Relaxed surfaces of TaNaN2 (I-42d)

Miller indices refer to the conventional cell with roughly a = 5.5 Å, c = 8.0 Å. A slab's termination, or an adsorbate's site, needn't be the most stable one. Unless it was free, the lattice is the bulk crystal's, which may come from another functional.

A (116) slab (32 N, 16 Na and 16 Ta atoms), relaxed in r2SCAN with the first 26 atoms held:
64
Lattice="7.5413 0 0 0 12.1338 0 0 0 24.9063" pbc="T T F"
N 5.333 1.492 10.402
N 4.094 7.559 10.402
N 2.209 0.889 10.636
N 7.218 6.956 10.636
Na 0 1.588 11.542
Ta 3.771 1.588 11.542
Na 1.885 7.655 11.542
Ta 5.656 7.655 11.542
N 0.323 4.044 11.766
N 1.562 10.111 11.766
N 3.447 3.441 12
N 5.979 9.508 12
Ta 1.885 4.139 12.906
Na 5.656 4.139 12.906
Ta 0 10.206 12.906
Na 3.771 10.206 12.906
N 4.094 0.529 13.13
N 5.333 6.596 13.13
N 2.209 5.993 13.364
N 7.218 12.06 13.364
Na 1.885 0.624 14.27
Ta 5.656 0.624 14.27
Na 0 6.691 14.27
Ta 3.771 6.691 14.27
N 1.562 3.08 14.494
N 0.323 9.147 14.494
Na 5.943 5.395 7.248
Na 3.484 11.462 7.248
N 5.626 0.804 7.556
N 3.8 6.871 7.556
Ta 2.879 5.209 7.832
Ta 6.547 11.276 7.832
N 3.92 3.587 8.099
N 5.507 9.654 8.099
Ta 5.405 2.412 8.688
Ta 4.021 8.479 8.688
Na 1.643 2.48 8.864
Na 0.243 8.547 8.864
N 6.749 3.816 8.953
N 2.678 9.883 8.953
N 1.875 5.306 9.409
N 0.01 11.372 9.409
Ta 0.149 5.065 10.155
Ta 1.737 11.132 10.155
Na 3.957 5.168 10.551
Na 5.469 11.235 10.551
N 6.023 2.436 14.727
N 3.404 8.503 14.727
Ta 0.122 2.899 15.729
Na 3.826 3.144 15.66
Ta 1.763 8.966 15.729
Na 5.6 9.211 15.66
N 4.24 5.663 15.889
N 5.187 11.73 15.889
N 7.226 4.532 16.682
N 2.2 10.599 16.682
N 1.18 1.716 16.795
N 0.705 7.783 16.795
N 2.38 1.215 16.91
N 7.047 7.282 16.91
Na 1.878 5.65 17.023
Ta 5.892 5.816 16.971
Na 0.008 11.717 17.023
Ta 3.535 11.883 16.971

A (114) slab (48 N, 24 Na and 24 Ta atoms), relaxed in r2SCAN with the first 38 atoms held:
96
Lattice="9.5056 0 0 3.5227 13.8453 0 0 0 26.2808" pbc="T T F"
N 9.442 2.378 11.244
N 6.45 9.301 11.244
Na 7.311 1.105 11.406
Ta 5.815 4.567 11.406
Na 4.319 8.028 11.406
Ta 12.329 11.489 11.406
N 7.689 5.024 11.569
N 4.698 11.947 11.569
N 3.45 1.138 12.192
N 9.964 8.061 12.192
Na 1.062 0.459 12.355
Ta 9.072 3.92 12.355
Na 7.576 7.382 12.355
Ta 6.081 10.843 12.355
N 10.69 4.972 12.517
N 7.698 11.894 12.517
N 4.954 4.547 13.14
N 11.469 11.47 13.14
Na 2.824 3.274 13.303
Ta 10.834 6.735 13.303
Na 9.338 10.197 13.303
Ta 7.842 13.658 13.303
N 6.194 0.27 13.466
N 3.202 7.193 13.466
N 8.468 3.307 14.089
N 5.477 10.23 14.089
Na 6.081 2.628 14.251
Ta 4.585 6.089 14.251
Na 3.089 9.55 14.251
Ta 11.099 13.012 14.251
N 9.194 0.218 14.414
N 6.203 7.14 14.414
N 9.973 6.716 15.037
N 6.981 13.638 15.037
Ta 9.338 1.981 15.2
Na 7.842 5.443 15.2
Ta 6.346 8.904 15.2
Na 4.851 12.365 15.2
Na 8.145 3.617 7.363
Na 9.683 10.16 7.51
N 10.01 12.507 7.563
N 3.638 5.501 7.85
Ta 1.807 5.682 8.047
Na 4.895 3.489 8.068
N 6.656 5.206 8.141
Ta 8.24 12.885 8.13
N 8.747 1.279 8.383
N 5.888 8.309 8.46
Na 3.877 9.683 8.507
N 10.301 4.113 8.572
Ta 5.335 6.358 8.617
N 7.269 11.321 8.622
Ta 11.5 13.368 8.568
N 2.299 1.521 9.396
Ta 10.07 2.328 9.394
N 8.947 8.978 9.427
Ta 7.075 9.463 9.4
Na 5.288 12.876 9.385
Na 8.495 5.846 9.495
N 11.121 6.876 9.486
N 4.992 0.014 9.688
Ta 3.954 1.481 10.4
N 5.128 2.996 10.44
Ta 10.52 8.459 10.408
N 11.492 12.897 10.387
N 5.034 6.065 10.529
N 11.972 9.787 10.52
Na 2.813 5.146 10.802
Na 9.237 11.877 10.769
N 8.233 9.329 15.202
N 1.687 2.39 15.374
N 11.253 9.293 15.891
N 3.845 5.443 15.973
N 10.547 12.332 16.036
Ta 9.574 8.319 16.099
Na 1.388 4.782 16.222
Na 7.887 11.67 16.177
Ta 2.845 1.114 16.297
N 6.459 4.027 16.259
Na 6.187 0.713 16.876
N 8.427 1.84 16.938
Na 3.471 7.694 16.885
N 5.416 9.156 16.912
N 4.29 2.176 17.006
Ta 4.774 4.04 16.966
Ta 10.93 10.716 17.112
N 5.655 13.598 17.455
Ta 7.741 3.535 17.63
N 8.925 4.872 17.567
N 5.573 12.329 17.734
Na 12.764 13.544 17.746
N 9.476 9.674 17.937
N 8.864 8.557 18.087
Ta 4.938 10.611 18.083
N 3.071 10.893 18.118
Na 7.772 6.623 18.666

A (114) slab (48 N, 24 Na and 24 Ta atoms), relaxed in r2SCAN with the first 38 atoms held:
96
Lattice="9.5056 0 0 3.5227 13.8453 0 0 0 26.2808" pbc="T T F"
N 9.442 2.378 11.244
N 6.45 9.301 11.244
Na 7.311 1.105 11.406
Ta 5.815 4.567 11.406
Na 4.319 8.028 11.406
Ta 12.329 11.489 11.406
N 7.689 5.024 11.569
N 4.698 11.947 11.569
N 3.45 1.138 12.192
N 9.964 8.061 12.192
Na 1.062 0.459 12.355
Ta 9.072 3.92 12.355
Na 7.576 7.382 12.355
Ta 6.081 10.843 12.355
N 10.69 4.972 12.517
N 7.698 11.894 12.517
N 4.954 4.547 13.14
N 11.469 11.47 13.14
Na 2.824 3.274 13.303
Ta 10.834 6.735 13.303
Na 9.338 10.197 13.303
Ta 7.842 13.658 13.303
N 6.194 0.27 13.466
N 3.202 7.193 13.466
N 8.468 3.307 14.089
N 5.477 10.23 14.089
Na 6.081 2.628 14.251
Ta 4.585 6.089 14.251
Na 3.089 9.55 14.251
Ta 11.099 13.012 14.251
N 9.194 0.218 14.414
N 6.203 7.14 14.414
N 9.973 6.716 15.037
N 6.981 13.638 15.037
Ta 9.338 1.981 15.2
Na 7.842 5.443 15.2
Ta 6.346 8.904 15.2
Na 4.851 12.365 15.2
Na 8.15 3.621 7.357
Na 9.676 10.149 7.502
N 10.019 12.494 7.563
N 3.64 5.498 7.849
Ta 1.809 5.681 8.046
Na 4.898 3.484 8.064
N 6.657 5.202 8.145
Ta 8.25 12.878 8.131
N 8.751 1.277 8.381
N 5.887 8.306 8.461
Na 3.874 9.668 8.51
N 10.301 4.114 8.572
Ta 5.335 6.354 8.618
N 7.265 11.319 8.618
Ta 11.496 13.371 8.572
N 2.298 1.522 9.398
Ta 10.07 2.328 9.393
N 8.945 8.976 9.427
Ta 7.073 9.462 9.399
Na 5.293 12.877 9.382
Na 8.496 5.846 9.493
N 11.124 6.879 9.484
N 4.997 0.015 9.685
Ta 3.955 1.48 10.399
N 5.127 2.996 10.441
Ta 10.519 8.459 10.407
N 11.492 12.899 10.392
N 5.033 6.064 10.531
N 11.97 9.788 10.518
Na 2.812 5.143 10.799
Na 9.237 11.875 10.771
N 8.229 9.332 15.206
N 1.687 2.391 15.37
N 11.26 9.298 15.892
N 3.848 5.439 15.975
N 10.549 12.338 16.037
Ta 9.582 8.324 16.095
Na 1.397 4.781 16.213
Na 7.891 11.663 16.181
Ta 2.847 1.117 16.291
N 6.47 4.042 16.288
Na 6.183 0.705 16.867
N 8.421 1.828 16.935
Na 3.469 7.701 16.884
N 5.414 9.167 16.912
N 4.297 2.183 16.991
Ta 4.777 4.045 16.976
Ta 10.934 10.719 17.113
N 5.652 13.609 17.455
Ta 7.753 3.517 17.646
N 8.96 4.832 17.586
N 5.57 12.339 17.729
Na 12.761 13.539 17.745
N 9.489 9.679 17.938
N 8.904 8.538 18.08
Ta 4.937 10.621 18.083
N 3.071 10.893 18.136
Na 7.9 6.595 18.718
